Relaxed structures: Pd(001) on NbN(110) (rock salt structure)

The metal film is strained to fit the substrate, and the learned potential PET-MAD placed it. DFT then relaxed the substrate's upper half and the film's two nearest planes, with the rest of the film rigid.

The substrate's slab alone (36 N and 36 Nb atoms), relaxed in r2SCAN+rVV10:
72
Lattice="-6.2269 0 0 -3.1134 -13.2092 0 0 0 26.8402" pbc="T T F"
N -6.227 -11.015 5.5
N -3.114 -11.015 5.5
N -6.227 -6.612 5.5
N -3.114 -6.612 5.5
N -6.227 -2.209 5.5
N -3.114 -2.209 5.5
Nb -6.227 -13.187 5.72
Nb -3.114 -13.187 5.72
Nb -6.227 -8.784 5.72
Nb -3.114 -8.784 5.72
Nb -6.227 -4.381 5.72
Nb -3.114 -4.381 5.72
Nb -7.784 -11.22 6.86
Nb -4.67 -11.22 6.86
Nb -7.784 -6.817 6.86
Nb -4.67 -6.817 6.86
Nb -4.67 -2.413 6.86
Nb -1.557 -2.413 6.86
N -7.784 -9.072 7.06
N -4.67 -9.072 7.06
N -4.67 -4.669 7.06
N -1.557 -4.669 7.06
N -4.67 -0.266 7.06
N -1.557 -0.266 7.06
N -6.227 -11.008 8.599
N -3.113 -11.008 8.599
Nb -6.227 -8.806 8.599
Nb -3.113 -8.806 8.599
N -6.227 -6.605 8.599
N -3.113 -6.605 8.599
Nb -6.227 -4.403 8.599
Nb -3.113 -4.403 8.599
N -6.227 -2.202 8.599
N -3.113 -2.202 8.599
Nb -3.113 0 8.599
Nb 0 0 8.599
Nb -4.671 -11.268 10.042
Nb -7.784 -6.865 10.041
Nb -4.67 -2.464 10.041
Nb -7.784 -11.274 10.056
N -4.669 -9.068 10.132
Nb -4.671 -6.872 10.056
N -1.556 -4.665 10.131
Nb -1.558 -2.469 10.057
N -4.67 -0.262 10.13
N -7.786 -9.052 10.202
N -4.672 -4.651 10.202
N -1.559 -0.246 10.201
N -6.217 -11.196 11.661
N -3.125 -11.195 11.66
N -6.24 -6.793 11.659
N -3.103 -6.792 11.661
N -6.218 -2.389 11.659
N -3.125 -2.39 11.66
Nb -6.191 -8.995 11.888
Nb -3.156 -8.996 11.89
Nb -6.269 -4.593 11.888
Nb -3.076 -4.591 11.888
Nb -6.189 -0.188 11.888
Nb -3.158 -0.191 11.888
Nb -7.785 -11.437 13.073
Nb -4.675 -10.981 13.081
N -7.786 -9.014 13.062
Nb -4.674 -7.034 13.072
Nb -1.557 -6.577 13.082
N -4.672 -4.612 13.061
Nb -1.558 -2.631 13.073
Nb -4.673 -2.174 13.079
N -1.559 -0.21 13.061
N -4.673 -9.01 13.497
N -1.559 -4.605 13.497
N -4.673 -0.203 13.498

The substrate's slab alone (36 N and 36 Nb atoms), relaxed in r2SCAN+rVV10:
72
Lattice="-6.2269 0 0 -3.1134 -13.2092 0 0 0 26.8402" pbc="T T F"
N -6.227 -11.015 5.5
N -3.114 -11.015 5.5
N -6.227 -6.612 5.5
N -3.114 -6.612 5.5
N -6.227 -2.209 5.5
N -3.114 -2.209 5.5
Nb -6.227 -13.187 5.72
Nb -3.114 -13.187 5.72
Nb -6.227 -8.784 5.72
Nb -3.114 -8.784 5.72
Nb -6.227 -4.381 5.72
Nb -3.114 -4.381 5.72
Nb -7.784 -11.22 6.86
Nb -4.67 -11.22 6.86
Nb -7.784 -6.817 6.86
Nb -4.67 -6.817 6.86
Nb -4.67 -2.413 6.86
Nb -1.557 -2.413 6.86
N -7.784 -9.072 7.06
N -4.67 -9.072 7.06
N -4.67 -4.669 7.06
N -1.557 -4.669 7.06
N -4.67 -0.266 7.06
N -1.557 -0.266 7.06
N -6.227 -11.008 8.599
N -3.113 -11.008 8.599
Nb -6.227 -8.806 8.599
Nb -3.113 -8.806 8.599
N -6.227 -6.605 8.599
N -3.113 -6.605 8.599
Nb -6.227 -4.403 8.599
Nb -3.113 -4.403 8.599
N -6.227 -2.202 8.599
N -3.113 -2.202 8.599
Nb -3.113 0 8.599
Nb 0 0 8.599
Nb -7.783 -11.268 10.044
Nb -4.67 -6.868 10.041
Nb -1.556 -2.462 10.044
Nb -4.673 -11.276 10.058
N -7.784 -9.066 10.132
Nb -7.785 -6.866 10.058
N -4.669 -4.666 10.131
Nb -4.672 -2.467 10.057
N -1.556 -0.262 10.133
N -4.672 -9.054 10.201
N -1.559 -4.645 10.202
N -4.671 -0.245 10.203
N -6.24 -11.193 11.662
N -3.103 -11.195 11.66
N -6.217 -6.792 11.658
N -3.126 -6.791 11.661
N -6.238 -2.388 11.661
N -3.106 -2.388 11.661
Nb -6.27 -8.995 11.889
Nb -3.079 -8.994 11.89
Nb -6.191 -4.591 11.889
Nb -3.155 -4.593 11.89
Nb -6.267 -0.19 11.891
Nb -3.078 -0.186 11.892
Nb -4.67 -11.44 13.073
Nb -7.787 -10.983 13.083
N -4.674 -9.014 13.063
Nb -7.783 -7.034 13.072
Nb -4.675 -6.579 13.082
N -1.558 -4.61 13.064
Nb -4.672 -2.635 13.075
Nb -1.56 -2.179 13.082
N -4.671 -0.206 13.066
N -7.787 -9.007 13.494
N -4.672 -4.608 13.499
N -1.559 -0.205 13.496

The strained film alone (44 Pd atoms), relaxed in r2SCAN+rVV10:
44
Lattice="-6.2269 0 0 -3.1134 -13.2092 0 0 0 26.8402" pbc="T T F"
Pd -9.183 -12.555 15.515
Pd -6.635 -11.354 15.515
Pd -4.088 -10.153 15.515
Pd -7.768 -8.953 15.515
Pd -5.22 -7.752 15.515
Pd -2.673 -6.551 15.515
Pd -6.352 -5.35 15.515
Pd -3.805 -4.149 15.515
Pd -1.258 -2.948 15.515
Pd -4.937 -1.748 15.515
Pd -2.39 -0.547 15.515
Pd -7.343 -13.157 17.466
Pd -4.796 -11.956 17.466
Pd -8.475 -10.755 17.466
Pd -5.928 -9.554 17.466
Pd -3.381 -8.353 17.466
Pd -7.06 -7.152 17.466
Pd -4.513 -5.951 17.466
Pd -1.965 -4.751 17.466
Pd -5.645 -3.55 17.466
Pd -3.098 -2.349 17.466
Pd -0.55 -1.148 17.466
Pd -9.184 -12.556 19.44
Pd -6.636 -11.355 19.44
Pd -4.089 -10.154 19.44
Pd -7.768 -8.954 19.44
Pd -5.221 -7.753 19.44
Pd -2.674 -6.552 19.44
Pd -6.353 -5.351 19.44
Pd -3.806 -4.15 19.44
Pd -1.258 -2.949 19.44
Pd -4.938 -1.748 19.44
Pd -2.391 -0.548 19.44
Pd -7.344 -13.157 21.386
Pd -4.796 -11.956 21.386
Pd -8.476 -10.755 21.386
Pd -5.929 -9.554 21.386
Pd -3.381 -8.353 21.386
Pd -7.061 -7.152 21.386
Pd -4.513 -5.951 21.386
Pd -1.966 -4.751 21.386
Pd -5.646 -3.55 21.386
Pd -3.098 -2.349 21.386
Pd -0.551 -1.148 21.386
